Relaxed surfaces of CsTe4Y16Ni14Bi14 (Pm)

Miller indices refer to the conventional cell with roughly a = 7.8 Å, b = 4.5 Å, c = 34.9 Å, beta = 89.9°. A slab's termination, or an adsorbate's site, needn't be the most stable one. Unless it was free, the lattice is the bulk crystal's, which may come from another functional.

A (11-1) slab (42 Bi, 3 Cs, 42 Ni, 12 Te and 48 Y atoms), relaxed in r2SCAN+rVV10 with the first 53 atoms held:
147
Lattice="9.0573 0 0 -2.2332 35.0815 0 0 0 27.9182" pbc="T T F"
Bi 2.276 21.741 11.929
Bi 6.805 21.741 11.929
Y 0.008 8.663 12.09
Y 4.541 8.662 12.092
Ni 2.275 18.972 12.242
Ni 6.804 18.972 12.242
Bi 0.013 29.281 12.394
Bi 4.539 29.287 12.392
Y 2.274 16.203 12.555
Y 6.803 16.203 12.555
Te 0.016 3.347 12.696
Te 4.53 3.368 12.685
Ni 0.011 26.508 12.707
Ni 4.54 26.509 12.707
Y 0.01 23.741 13.019
Y 4.539 23.741 13.019
Bi 2.274 10.663 13.181
Bi 6.803 10.664 13.181
Ni 2.273 7.869 13.497
Ni 6.802 7.869 13.497
Y 2.266 31.432 13.461
Y 6.811 31.419 13.472
Bi 0.01 18.196 13.646
Bi 4.538 18.196 13.646
Y 2.256 5.025 13.809
Y 6.817 5.019 13.828
Ni 0.009 15.428 13.959
Ni 4.538 15.428 13.959
Bi 2.274 25.726 14.112
Bi 6.802 25.726 14.111
Y 0.008 12.652 14.273
Y 4.536 12.652 14.273
Ni 2.273 22.958 14.425
Ni 6.802 22.958 14.424
Te -0.004 33.095 14.587
Te 4.551 33.086 14.604
Y 2.272 20.192 14.737
Y 6.801 20.192 14.737
Bi 0.008 7.144 14.896
Bi 4.535 7.135 14.896
Ni 0.009 30.444 14.895
Ni 4.537 30.442 14.894
Y 0.009 27.727 15.202
Y 4.536 27.729 15.201
Bi 2.272 14.651 15.364
Bi 6.8 14.651 15.364
Cs 4.516 0.914 15.589
Ni 2.271 11.885 15.676
Ni 6.799 11.886 15.676
Bi 0.007 22.183 15.829
Bi 4.536 22.183 15.829
Y 2.272 9.104 15.992
Y 6.796 9.104 15.989
Te 6.865 4.796 7.806
Te 2.175 4.92 7.759
Y 2.366 7.948 8.374
Y 6.716 7.861 8.363
Bi 2.015 28.644 8.522
Bi 7.075 28.645 8.525
Ni 0.011 18.13 8.607
Ni 4.54 18.127 8.607
Y 0.011 15.51 8.707
Y 4.54 15.506 8.711
Ni 2.28 26.052 9.041
Ni 6.802 26.053 9.041
Bi 0.004 10.088 9.074
Bi 4.553 10.152 9.166
Y 2.276 23.19 9.175
Y 6.805 23.191 9.175
Y 4.545 30.574 9.509
Y 0.02 30.836 9.611
Y 4.51 4.836 9.745
Bi 2.275 17.653 9.67
Bi 6.804 17.654 9.67
Ni 4.544 7.456 9.791
Y 0.016 4.786 9.922
Ni 0.006 7.489 9.857
Ni 2.273 14.888 10.089
Ni 6.807 14.89 10.089
Bi 0.012 25.252 10.076
Bi 4.541 25.26 10.085
Y 2.261 12.083 10.209
Y 6.82 12.088 10.208
Ni 0.012 22.545 10.547
Ni 4.54 22.543 10.542
Te 2.376 32.519 10.537
Te 6.724 32.504 10.536
Y 0.011 19.742 10.78
Y 4.54 19.743 10.778
Ni 2.285 29.915 10.994
Ni 6.801 29.91 10.997
Bi 2.275 6.647 11.165
Bi 6.797 6.63 11.173
Y 2.281 27.23 11.328
Y 6.8 27.229 11.329
Cs 6.874 0.391 11.527
Bi 0.011 14.125 11.482
Bi 4.539 14.122 11.484
Ni 0.011 11.423 11.753
Ni 4.539 11.427 11.753
Ni 0.008 19.464 16.162
Ni 4.537 19.464 16.162
Bi 2.269 29.724 16.191
Bi 6.792 29.685 16.188
Y 0.008 16.68 16.477
Y 4.536 16.681 16.477
Te 6.822 3.713 16.632
Ni 2.273 27.004 16.643
Ni 6.8 26.972 16.629
Te 2.264 3.752 16.657
Y 2.273 24.206 16.924
Y 6.8 24.202 16.926
Bi 0.007 11.033 17.129
Bi 4.535 11.032 17.13
Ni 0.013 8.27 17.416
Ni 4.529 8.266 17.411
Y -0.051 31.861 17.378
Y 4.521 31.888 17.395
Y -0.028 5.565 17.567
Y 4.58 5.551 17.571
Bi 2.272 18.625 17.598
Bi 6.801 18.623 17.598
Ni 2.271 15.856 17.905
Ni 6.801 15.856 17.905
Y 2.271 13.138 18.133
Y 6.8 13.137 18.133
Bi 0.017 26.154 18.111
Bi 4.528 26.156 18.112
Ni 0.009 23.34 18.351
Ni 4.535 23.34 18.352
Ni 6.775 30.71 18.521
Ni 2.24 30.882 18.488
Bi 2.275 7.526 18.69
Bi 6.799 7.556 18.707
Y 0.006 20.627 18.678
Y 4.539 20.627 18.678
Te 2.214 33.337 18.841
Y 6.804 28.146 18.91
Y 2.268 28.208 18.901
Cs 1.772 1.043 19.316
Ni 0.007 12.56 19.275
Ni 4.535 12.561 19.275
Bi 0.007 15.154 19.259
Bi 4.536 15.155 19.26
Te 6.736 32.987 19.282
Bi 2.272 22.636 19.618
Bi 6.801 22.639 19.621

A (21-2) slab (56 Bi, 4 Cs, 56 Ni, 16 Te and 64 Y atoms), relaxed in r2SCAN+rVV10 with the first 73 atoms held:
196
Lattice="11.9865 0 0 5.1564 35.3651 0 0 0 28.3131" pbc="T T F"
Ni 8.571 14.931 11.998
Y 1.72 8.344 12.118
Y 12.851 23.426 12.05
Bi 10.283 25.333 12.226
Bi 11.14 10.267 12.293
Ni 3.434 18.758 12.347
Y 7.713 27.258 12.398
Y 8.57 12.176 12.468
Bi 6.002 14.097 12.642
Bi 5.144 29.178 12.571
Ni 10.282 22.587 12.695
Y 14.556 31.242 12.713
Ni 11.139 7.494 12.767
Y 3.433 16.011 12.816
Te 11.984 32.829 12.939
Te 1.726 3.072 13.027
Bi 12.851 17.926 12.99
Ni 5.145 26.422 13.043
Ni 6.002 11.353 13.111
Y 10.282 19.843 13.164
Y 11.151 4.668 13.263
Bi 7.713 21.755 13.339
Bi 8.57 6.704 13.403
Ni 11.993 30.2 13.4
Ni 12.85 15.18 13.459
Y 5.144 23.676 13.512
Y 6.002 8.594 13.583
Bi 14.562 25.583 13.688
Bi 3.432 10.516 13.755
Ni 7.713 19.008 13.808
Y 12.85 12.426 13.93
Y 11.993 27.506 13.861
Bi 9.425 29.422 14.036
Bi 10.281 14.347 14.103
Ni 3.431 7.744 14.228
Ni 14.561 22.837 14.157
Y 6.861 31.481 14.191
Y 7.712 16.261 14.277
Cs 8.555 0.531 14.441
Te 16.283 33.073 14.425
Te 5.995 3.342 14.473
Bi 5.143 18.176 14.452
Ni 9.424 26.671 14.505
Ni 10.28 11.603 14.572
Y 14.561 20.093 14.625
Y 3.419 4.921 14.696
Bi 11.992 22.005 14.8
Bi 12.85 6.962 14.864
Ni 5.143 15.43 14.921
Ni 16.272 30.448 14.861
Y 10.278 8.844 15.041
Y 9.423 23.926 14.973
Bi 6.854 25.833 15.149
Bi 7.712 10.767 15.216
Ni 11.992 19.258 15.27
Y 4.284 27.758 15.321
Y 5.142 12.676 15.391
Bi 13.702 29.678 15.494
Bi 2.574 14.597 15.565
Ni 6.854 23.087 15.618
Y 11.127 31.742 15.636
Ni 7.711 7.994 15.69
Y 11.991 16.511 15.739
Te 10.284 3.572 15.95
Bi 9.422 18.426 15.913
Te 8.555 33.329 15.862
Ni 2.573 11.853 16.033
Ni 13.703 26.922 15.966
Y 6.853 20.343 16.087
Y 7.722 5.168 16.186
Bi 5.141 7.204 16.326
Bi 4.285 22.255 16.262
Ni 8.565 30.7 16.323
Bi 4.196 28.289 8.192
Te 11.139 31.669 8.213
Te 0.717 2.578 8.484
Y 13.767 30.322 8.484
Ni 10.175 6.703 8.65
Bi 11.743 17.15 8.563
Cs 9.311 35.074 8.826
Bi 7.687 6.032 8.861
Y 9.402 19.247 8.939
Bi 6.748 20.963 8.855
Ni 4.166 25.738 8.86
Ni 4.93 10.36 9.04
Y 10.309 4.123 9.221
Bi 2.415 9.728 9.168
Y 4.292 22.92 9.215
Bi 13.645 24.744 9.158
Y 5.132 7.828 9.296
Ni 11.869 14.585 9.263
Ni 11.135 29.385 9.258
Y 11.159 26.73 9.513
Bi 8.557 28.542 9.544
Te 5.101 3.21 9.568
Y 11.981 11.742 9.614
Bi 9.35 13.584 9.563
Ni 6.864 18.289 9.643
Y 5.989 30.426 9.78
Y 6.868 15.545 9.942
Bi 4.271 17.371 9.905
Te 15.508 32.244 9.926
Ni 13.747 22.141 9.986
Ni 2.558 7.125 10.06
Y 13.697 19.233 10.189
Ni 8.59 25.96 10.309
Y 2.436 4.178 10.35
Bi 12.03 6.33 10.448
Ni 9.445 10.997 10.383
Bi 11.215 21.284 10.362
Y 8.568 23.064 10.536
Ni 15.421 29.646 10.528
Bi 6.07 25.088 10.64
Y 9.373 8.121 10.697
Bi 6.896 10.086 10.727
Ni 4.305 14.787 10.724
Ni 11.117 18.524 10.897
Y 15.413 26.941 10.948
Y 4.239 11.886 11.009
Bi 13.749 13.897 11.055
Ni 5.991 22.365 11.246
Bi 12.873 28.876 11.169
Y 10.288 30.948 11.212
Ni 6.824 7.243 11.308
Te 7.658 32.486 11.336
Cs 0.043 0.044 11.367
Y 11.136 15.751 11.358
Te 9.361 2.769 11.647
Ni 1.672 11.14 11.637
Bi 8.596 17.66 11.559
Ni 12.796 26.158 11.58
Y 6.8 4.433 11.685
Y 6.001 19.567 11.684
Bi 3.451 21.449 11.883
Ni 7.702 29.926 11.939
Bi 4.285 6.423 11.982
Ni 9.404 15.719 16.421
Y 2.565 9.104 16.501
Y 13.712 24.151 16.457
Bi 11.18 26.062 16.585
Bi 12.032 11.05 16.673
Ni 4.263 19.552 16.744
Y 8.611 27.977 16.791
Bi 6.028 29.841 16.827
Y 9.434 12.932 16.863
Bi 6.886 14.84 17.004
Ni 11.946 8.332 17.123
Ni 11.104 23.34 17.076
Y 15.372 32.031 17.125
Y 4.328 16.785 17.216
Te 2.393 3.748 17.345
Bi 13.736 18.669 17.305
Ni 5.996 27.171 17.428
Y 11.972 5.577 17.479
Ni 6.828 12.119 17.477
Cs 5.241 1.193 17.629
Y 11.119 20.607 17.566
Ni 12.73 30.898 17.598
Te 12.829 33.462 17.609
Bi 9.404 7.405 17.809
Ni 13.695 15.964 17.838
Bi 8.532 22.418 17.833
Y 6.01 24.478 17.882
Y 6.919 9.377 18.003
Ni 8.471 19.708 18.027
Bi 4.273 11.221 18.214
Bi 15.369 26.339 18.203
Y 12.791 28.302 18.188
Ni 4.14 8.532 18.41
Y 13.778 13.236 18.356
Ni 15.321 23.582 18.387
Y 7.75 32.03 18.456
Bi 11.126 15.116 18.617
Y 8.529 17.069 18.638
Bi 10.273 30.176 18.555
Ni 10.242 27.421 18.689
Y 3.988 5.776 18.768
Ni 11.052 12.391 18.776
Te 6.644 4.571 18.982
Bi 6.025 18.986 19.019
Y 3.46 20.847 18.975
Ni 5.305 31.024 18.952
Ni 5.952 16.206 19.101
Bi 1.592 7.836 19.349
Y 10.931 9.625 19.257
Y 10.288 24.67 19.262
Ni 12.979 20.089 19.379
Bi 12.874 22.767 19.391
Y 5.266 28.457 19.536
Y 5.868 13.437 19.62
Te 5.112 33.271 19.64
Bi 8.518 11.688 19.723
Ni 7.862 24.124 19.681
Bi 7.783 26.714 19.758
Y 12.955 17.274 19.952
Bi 3.452 15.47 20.071

A (21-1) slab (56 Bi, 4 Cs, 56 Ni, 16 Te and 64 Y atoms), relaxed in r2SCAN+rVV10 with the first 71 atoms held:
196
Lattice="11.9865 0 0 -3.4017 34.9876 0 0 0 28.0991" pbc="T T F"
Bi 5.151 13.573 11.998
Ni 0.015 25.695 11.951
Y -2.56 30.526 12.024
Bi 7.72 6.151 12.139
Ni 2.583 18.243 12.094
Ni 5.151 10.801 12.236
Y 0.014 22.92 12.189
Y 2.582 15.466 12.332
Te 6.854 32.089 12.382
Y 5.148 8.011 12.473
Bi 9.432 24.805 12.523
Ni 6.864 29.43 12.622
Bi 0.014 17.36 12.666
Bi 2.582 9.913 12.809
Ni 9.432 22.03 12.761
Te 5.154 2.682 12.938
Ni 0.013 14.585 12.904
Y 6.863 26.707 12.856
Ni 2.581 7.11 13.049
Y 9.431 19.256 12.999
Y 0.012 11.801 13.142
Bi 4.295 28.602 13.191
Y 2.592 4.253 13.307
Bi 6.862 21.147 13.333
Ni 4.294 25.821 13.428
Bi 9.431 13.701 13.476
Y 1.731 30.64 13.517
Bi 0.011 6.27 13.616
Ni 6.862 18.37 13.571
Ni 9.43 10.927 13.714
Y 4.293 23.047 13.666
Y 6.861 15.593 13.809
Te -0.834 32.207 13.884
Y 9.431 8.138 13.954
Bi 1.725 24.933 14
Cs -0.003 0.032 14.135
Bi 4.293 17.487 14.143
Ni -0.845 29.555 14.099
Ni 1.724 22.157 14.238
Bi 6.861 10.039 14.286
Y -0.845 26.836 14.332
Te 9.423 2.83 14.401
Ni 4.292 14.712 14.381
Ni 6.86 7.237 14.526
Y 1.723 19.383 14.476
Y 4.292 11.928 14.62
Bi 8.572 28.735 14.665
Y 6.847 4.386 14.756
Bi -0.845 21.274 14.81
Ni 8.573 25.949 14.905
Bi 1.723 13.827 14.953
Ni -0.846 18.497 15.048
Y 5.998 30.78 14.979
Bi 4.291 6.405 15.094
Y 8.572 23.173 15.143
Ni 1.722 11.055 15.19
Y -0.846 15.72 15.286
Te 3.425 32.343 15.337
Y 1.72 8.265 15.427
Bi 6.004 25.059 15.478
Bi 8.572 17.614 15.62
Ni 3.435 29.684 15.577
Ni 6.003 22.284 15.716
Bi -0.847 10.167 15.763
Y 3.435 26.961 15.811
Te 1.726 2.936 15.893
Ni 8.571 14.839 15.858
Ni 11.139 7.364 16.003
Y 6.003 19.51 15.953
Y 8.57 12.055 16.096
Bi 0.867 28.856 16.145
Bi -0.942 16.903 8.207
Te 4.123 2.789 8.267
Bi 1.437 9.516 8.299
Ni 5.827 28.721 8.545
Ni 8.404 21.367 8.6
Y 6.021 26.257 8.572
Bi 3.307 28.103 8.579
Ni -0.995 14.313 8.688
Y 8.584 18.845 8.66
Bi 5.871 20.711 8.689
Y -0.91 11.498 8.795
Ni 1.714 7.03 8.872
Bi 8.466 13.304 8.902
Bi 11.147 6.085 9.035
Te -1.707 31.459 9.081
Y 1.72 4.137 9.189
Ni 3.468 25.413 9.205
Y 0.891 30.05 9.199
Ni 5.985 17.991 9.342
Y 3.44 22.662 9.295
Y 5.997 15.24 9.418
Bi 0.859 24.498 9.395
Ni 8.551 10.602 9.512
Y 8.566 7.807 9.559
Bi 3.406 17.046 9.554
Te 8.561 2.916 9.676
Bi 5.986 9.661 9.684
Y -1.67 26.335 9.894
Ni -1.642 29.087 9.906
Y 0.869 18.906 9.974
Ni 0.918 21.822 10.009
Y 3.425 11.461 10.132
Ni 3.453 14.382 10.142
Bi 7.819 28.322 10.193
Y 5.899 4.012 10.331
Ni 6 6.993 10.303
Bi -1.607 20.916 10.284
Bi 0.918 13.494 10.407
Ni 7.708 25.571 10.541
Cs -0.092 34.705 10.517
Bi 3.477 6.139 10.636
Ni -1.698 18.124 10.628
Y 5.149 30.179 10.612
Ni 0.84 10.728 10.727
Y 7.731 22.734 10.667
Te 2.625 31.895 10.781
Y 10.268 15.32 10.859
Y 0.858 7.942 11.062
Bi 5.192 24.619 11.081
Bi 7.736 17.213 11.22
Ni 2.579 29.263 11.189
Ni 5.127 21.9 11.277
Bi 10.29 9.793 11.358
Ni 7.653 14.475 11.411
Y 2.604 26.528 11.365
Te 0.828 2.522 11.49
Ni 10.238 7.014 11.524
Y 5.16 19.108 11.489
Y 10.252 4.178 11.746
Y 7.709 11.681 11.661
Bi 2.6 20.964 11.847
Bi 0.041 28.403 11.758
Cs 7.778 0.015 12.247
Bi 3.472 21.402 16.287
Y 11.137 4.502 16.385
Bi 6.032 13.954 16.417
Ni 0.846 26.081 16.4
Bi 8.585 6.538 16.502
Ni 3.41 18.651 16.54
Y -1.691 30.928 16.512
Y 0.888 23.29 16.645
Ni 5.979 11.236 16.683
Y 3.466 15.854 16.79
Y 6.03 8.448 16.916
Bi -1.673 25.165 16.935
Bi 0.896 17.742 17.036
Ni 7.712 29.808 17.002
Te 7.696 32.462 16.957
Bi 3.452 10.321 17.172
Ni -1.741 22.416 17.195
Y 7.709 27.097 17.245
Te 5.817 3.023 17.292
Ni 0.839 15.007 17.358
Y -1.737 19.654 17.448
Ni 3.414 7.594 17.469
Y 3.403 4.816 17.583
Y 0.823 12.231 17.585
Bi 5.113 28.888 17.59
Cs 8.49 0.308 17.759
Ni 7.608 18.716 17.839
Bi 7.672 21.469 17.831
Ni 5.164 26.134 17.873
Ni 10.175 11.305 17.988
Bi 10.225 14.084 18.033
Y 2.72 31.076 18.02
Bi 0.841 6.713 18.143
Y 7.669 16.046 18.217
Y 5.17 23.46 18.164
Y 10.207 8.582 18.33
Ni -0.096 29.86 18.345
Ni 2.507 22.561 18.498
Ni 5.101 15.127 18.636
Bi 2.598 25.325 18.566
Ni 7.611 7.726 18.729
Y 0.023 27.179 18.715
Te 0.086 32.305 18.661
Y 7.462 4.916 18.838
Bi 5.148 17.904 18.763
Bi 7.731 10.494 18.921
Y 2.587 19.783 18.861
Y 5.169 12.34 19.006
Te 10.096 3.697 19.088
Ni 9.333 26.295 19.117
Ni 0.117 18.971 19.214
Bi -2.541 29.033 19.178
Ni 2.685 11.583 19.348
Y 6.768 30.839 19.289
Bi 0.008 21.659 19.418
Y 9.341 23.51 19.464
Bi 5.093 6.866 19.629
Bi 2.598 14.248 19.572
Y 0.074 16.122 19.55
Y 2.647 8.702 19.682
Bi 6.915 25.47 19.857
Te 4.422 32.347 20.088

A (11-5) slab (42 Bi, 3 Cs, 42 Ni, 12 Te and 48 Y atoms), relaxed in r2SCAN+rVV10 with the first 57 atoms held:
147
Lattice="9.0573 0 0 -2.2504 40.0122 0 0 0 26.6425" pbc="T T F"
Bi 0.005 13.845 11.385
Bi 4.534 13.846 11.385
Y 2.267 16.102 11.615
Y 6.797 16.103 11.615
Ni 2.262 32.105 11.609
Ni 6.791 32.106 11.609
Bi 0.003 18.369 11.84
Bi 4.532 18.368 11.84
Y 2.266 20.629 12.068
Y 6.794 20.629 12.068
Ni 2.26 36.582 12.09
Ni 6.788 36.58 12.09
Bi 0.001 22.89 12.296
Bi 4.53 22.89 12.296
Y 2.264 25.153 12.522
Y 6.792 25.153 12.522
Ni 0.004 11.395 12.765
Ni 4.533 11.395 12.765
Bi -0.001 27.412 12.751
Bi 4.528 27.412 12.751
Y 2.262 29.678 12.976
Y 6.79 29.678 12.976
Ni 0.003 15.943 13.206
Ni 4.531 15.944 13.206
Bi -0.003 31.933 13.207
Bi 4.526 31.932 13.208
Y 2.26 34.2 13.432
Y 6.787 34.202 13.43
Ni 0 20.463 13.663
Ni 4.529 20.463 13.663
Bi -0.004 36.463 13.659
Bi 4.522 36.467 13.655
Te 2.262 6.934 13.772
Te 6.804 6.919 13.79
Y 2.249 38.86 13.803
Y 6.794 38.852 13.818
Cs 4.516 3.88 13.984
Ni -0.002 24.984 14.119
Ni 4.527 24.984 14.119
Te 2.229 0.818 14.192
Te 6.784 0.816 14.21
Y -0.012 8.898 14.161
Y 4.548 8.9 14.181
Bi 2.267 11.265 14.34
Bi 6.796 11.273 14.336
Y 0.003 13.505 14.581
Y 4.528 13.504 14.578
Ni -0.004 29.505 14.575
Ni 4.525 29.505 14.575
Bi 2.265 15.773 14.804
Bi 6.794 15.772 14.804
Y -0.001 18.029 15.033
Y 4.528 18.029 15.034
Ni -0.006 34.031 15.028
Ni 4.523 34.032 15.028
Bi 2.263 20.295 15.259
Bi 6.792 20.295 15.259
Y 0.003 14.681 8.365
Bi 2.401 16.515 8.381
Bi 6.663 16.513 8.379
Ni 4.528 29.989 8.639
Y 0.002 18.687 8.688
Y 4.532 18.778 8.693
Bi 2.249 20.978 8.83
Bi 6.812 20.978 8.831
Ni -0.001 34.596 9.028
Ni 4.529 34.621 9.026
Y 0.001 23.195 9.143
Y 4.53 23.181 9.144
Bi 2.259 25.427 9.273
Bi 6.798 25.428 9.271
Y -0.001 27.614 9.572
Y 4.529 27.597 9.599
Ni 2.267 9.462 9.681
Ni 6.802 9.488 9.67
Bi 2.192 29.921 9.694
Bi 6.863 29.921 9.696
Te -0.005 5.372 9.769
Ni 2.199 14.216 9.923
Ni 6.868 14.216 9.923
Y -0.001 32.168 10.015
Y 4.528 32.176 10.049
Te 4.565 5.081 10.236
Bi 2.263 34.509 10.184
Bi 6.794 34.511 10.185
Ni 2.261 18.57 10.27
Ni 6.803 18.569 10.273
Cs 7.103 2.168 10.435
Y 0.009 36.863 10.506
Y 4.526 36.855 10.502
Ni 2.266 23.053 10.719
Ni 6.793 23.052 10.718
Te 6.802 38.832 10.679
Te 2.272 38.852 10.678
Y 2.291 6.876 10.798
Y 6.794 6.931 10.822
Bi 0.007 9.402 10.84
Bi 4.533 9.368 10.839
Y 2.29 11.63 11.175
Y 6.777 11.631 11.173
Ni 2.237 27.553 11.173
Ni 6.818 27.554 11.174
Ni 0.014 38.493 15.449
Y 0.015 22.549 15.471
Y 4.511 22.549 15.47
Ni 4.493 38.497 15.452
Bi 6.791 24.747 15.83
Bi 2.262 24.806 15.827
Y -0.013 27.086 15.895
Y 4.535 27.086 15.895
Ni 2.261 13.392 16.177
Ni 6.797 13.381 16.177
Bi 6.789 29.347 16.293
Bi 2.261 29.368 16.265
Y -0.022 31.657 16.353
Y 4.54 31.657 16.352
Ni 2.263 17.836 16.589
Ni 6.794 17.872 16.591
Bi 2.257 33.938 16.702
Bi 6.787 33.951 16.716
Ni 2.263 22.395 16.751
Y -0.101 36.224 16.833
Y 4.61 36.222 16.828
Ni 6.791 22.314 16.864
Bi 2.254 38.486 17.07
Bi 6.775 38.46 17.063
Y 2.13 0.875 17.175
Y 6.842 0.904 17.191
Te -0.003 8.925 17.237
Te 4.52 8.906 17.247
Ni 6.791 26.932 17.176
Ni 2.261 26.979 17.186
Y 2.263 10.924 17.39
Y 6.785 10.911 17.389
Cs 2.158 5.731 17.597
Ni 2.258 31.542 17.645
Ni 6.788 31.544 17.626
Te 4.473 2.59 17.725
Bi -0.004 13.229 17.828
Bi 4.532 13.231 17.826
Te -0.038 2.7 17.899
Y 2.261 15.521 17.966
Y 6.795 15.503 17.976
Ni 2.256 36.125 18.038
Bi 4.481 17.821 18.25
Bi 0.046 17.825 18.252
Y 6.791 19.796 18.331

A (21-1) slab (56 Bi, 4 Cs, 56 Ni, 16 Te and 64 Y atoms), relaxed in r2SCAN+rVV10 with the first 72 atoms held:
196
Lattice="11.9865 0 0 -3.4017 34.9876 0 0 0 28.1025" pbc="T T F"
Y -1.698 30.894 11.9
Bi 8.57 6.524 12
Ni 3.434 18.624 11.954
Y 0.865 23.3 12.049
Ni 6.002 11.181 12.097
Y 3.433 15.847 12.192
Y 6.002 8.392 12.337
Te 7.725 32.461 12.267
Bi -1.704 25.186 12.383
Cs 8.555 0.285 12.519
Bi 0.864 17.741 12.526
Ni 7.714 29.809 12.482
Ni -1.704 22.411 12.622
Bi 3.432 10.293 12.669
Y 7.713 27.09 12.715
Te 5.995 3.084 12.785
Ni 0.864 14.966 12.764
Ni 3.431 7.491 12.909
Y -1.705 19.637 12.859
Y 0.863 12.182 13.003
Bi 5.144 28.989 13.048
Y 3.419 4.64 13.14
Bi 7.713 21.528 13.194
Bi 10.281 14.081 13.336
Ni 5.145 26.203 13.289
Ni 7.713 18.751 13.432
Y 2.569 31.034 13.362
Bi 0.863 6.659 13.477
Y 5.144 23.427 13.526
Ni 10.28 11.309 13.574
Y 7.712 15.974 13.669
Te -0.003 32.597 13.72
Y 10.278 8.519 13.811
Bi 2.575 25.313 13.861
Bi 5.143 17.868 14.004
Ni 0.007 29.938 13.96
Bi 7.712 10.421 14.146
Ni 2.575 22.538 14.099
Ni 5.143 15.093 14.241
Y 0.007 27.215 14.194
Te 10.284 3.19 14.276
Y 2.574 19.764 14.336
Ni 7.711 7.618 14.386
Y 5.142 12.309 14.479
Bi -2.561 29.11 14.528
Y 7.722 4.761 14.645
Bi 0.006 21.655 14.671
Bi 2.574 14.208 14.813
Ni 9.424 26.329 14.766
Ni 0.005 18.878 14.909
Y 6.861 31.148 14.855
Bi 5.141 6.778 14.954
Y 9.423 23.554 15.003
Ni 2.573 11.435 15.051
Y 0.004 16.101 15.147
Te 4.296 32.715 15.221
Y 2.574 8.646 15.292
Bi 6.854 25.44 15.338
Ni 4.285 30.063 15.437
Cs 5.126 0.539 15.473
Bi 9.422 17.995 15.481
Bi 0.004 10.547 15.623
Ni 6.854 22.664 15.576
Te 2.566 3.338 15.739
Ni 9.422 15.22 15.719
Y 4.284 27.344 15.67
Y 6.853 19.891 15.814
Ni 0.003 7.745 15.863
Y 9.421 12.436 15.957
Bi 1.716 29.242 16.003
Y -0.009 4.894 16.094
Bi 4.285 21.782 16.148
Te 5.03 3.379 7.994
Bi 2.334 9.876 8.17
Bi 6.711 21.072 8.546
Ni 9.249 21.664 8.466
Y 6.787 26.874 8.541
Ni -0.182 14.357 8.594
Y 9.418 19.202 8.565
Bi 4.193 28.547 8.557
Ni 2.56 7.381 8.741
Y -0.059 11.831 8.673
Bi 9.26 13.682 8.702
Bi 0.014 6.431 8.916
Te -0.888 31.822 8.906
Y 2.601 4.497 9.084
Ni 4.307 25.808 9.073
Y 1.741 30.476 9.093
Ni 6.865 18.37 9.208
Y 4.283 23.038 9.155
Y 6.836 15.615 9.304
Bi 1.699 24.864 9.26
Y 9.421 8.18 9.423
Ni 9.38 10.945 9.361
Bi 4.258 17.449 9.404
Bi 6.826 10.009 9.546
Cs -3.069 34.969 9.472
Te 9.442 2.998 9.693
Y -0.835 26.725 9.762
Ni -0.799 29.474 9.775
Y 1.733 19.28 9.897
Ni 1.779 22.171 9.874
Y 4.278 11.838 9.992
Ni 4.325 14.754 10.011
Bi -0.743 21.287 10.123
Bi 8.651 28.721 10.08
Y 6.802 4.326 10.164
Ni 6.861 7.351 10.161
Bi 1.797 13.87 10.277
Ni 8.535 25.965 10.387
Y 6.012 30.512 10.444
Bi 4.349 6.507 10.508
Ni -0.855 18.522 10.53
Y 8.59 23.116 10.527
Ni 1.704 11.086 10.599
Y -0.848 15.687 10.674
Te 3.529 32.272 10.652
Y 1.715 8.308 10.919
Bi 6.044 25.001 10.915
Bi 8.599 17.569 11.082
Ni 5.983 22.285 11.135
Ni 3.44 29.653 11.073
Bi -0.845 10.156 11.23
Y 3.434 26.902 11.237
Ni 8.536 14.848 11.279
Te 1.702 2.874 11.392
Ni 11.089 7.379 11.384
Y 6.021 19.485 11.359
Y 8.573 12.051 11.502
Y 11.112 4.5 11.638
Bi 0.888 28.784 11.624
Bi 3.462 21.348 11.717
Ni 0.825 26.061 11.805
Bi 6.012 13.905 11.852
Bi 6.89 14.355 16.294
Ni 1.704 26.481 16.27
Y -0.882 31.315 16.347
Bi 9.438 6.922 16.361
Ni 4.256 19.032 16.413
Ni 6.826 11.623 16.545
Y 1.736 23.68 16.504
Y 4.301 16.238 16.653
Y 6.887 8.832 16.774
Bi -0.808 25.553 16.806
Bi 1.732 18.121 16.944
Ni 8.541 30.166 16.883
Te 8.462 32.798 16.889
Bi 4.308 10.705 17.035
Ni -0.889 22.837 17.061
Y 8.615 27.451 17.133
Te 6.713 3.424 17.218
Ni 1.672 15.371 17.197
Ni 4.278 7.984 17.331
Y -0.862 20.064 17.288
Bi 6.011 29.214 17.342
Y 4.284 5.237 17.448
Y 1.674 12.613 17.437
Bi 8.518 21.858 17.662
Ni 6.029 26.526 17.742
Ni -0.963 11.654 17.84
Bi -0.907 14.41 17.835
Ni 8.574 19.094 17.866
Y 3.467 31.452 17.868
Bi 1.704 7.088 17.999
Y 6.018 23.823 18.017
Y 11.064 8.948 18.195
Y 8.586 16.425 18.173
Ni 0.754 30.304 18.183
Ni 3.333 22.942 18.358
Bi 3.458 25.714 18.426
Te 0.86 32.847 18.387
Cs 1.094 0.953 18.469
Ni 5.92 15.527 18.508
Ni 8.471 8.097 18.592
Bi 5.995 18.3 18.58
Y 0.89 27.594 18.579
Y 8.387 5.3 18.727
Y 3.396 20.162 18.716
Bi 8.581 10.87 18.778
Te 11.081 4.184 18.928
Y 6.014 12.741 18.869
Ni -1.786 26.683 19.005
Ni 0.768 19.274 19.139
Bi -1.662 29.434 19.065
Ni 3.544 11.98 19.205
Y 7.635 31.131 19.244
Bi 0.878 22.07 19.265
Y -1.785 23.869 19.328
Bi 3.411 14.634 19.428
Bi 5.97 7.241 19.495
Y 3.523 9.08 19.542
Y 0.728 16.474 19.46
Ni 5.237 30.063 19.582
Bi 7.768 25.834 19.728
Bi -1.671 18.433 19.884
Te 5.087 32.337 20.385
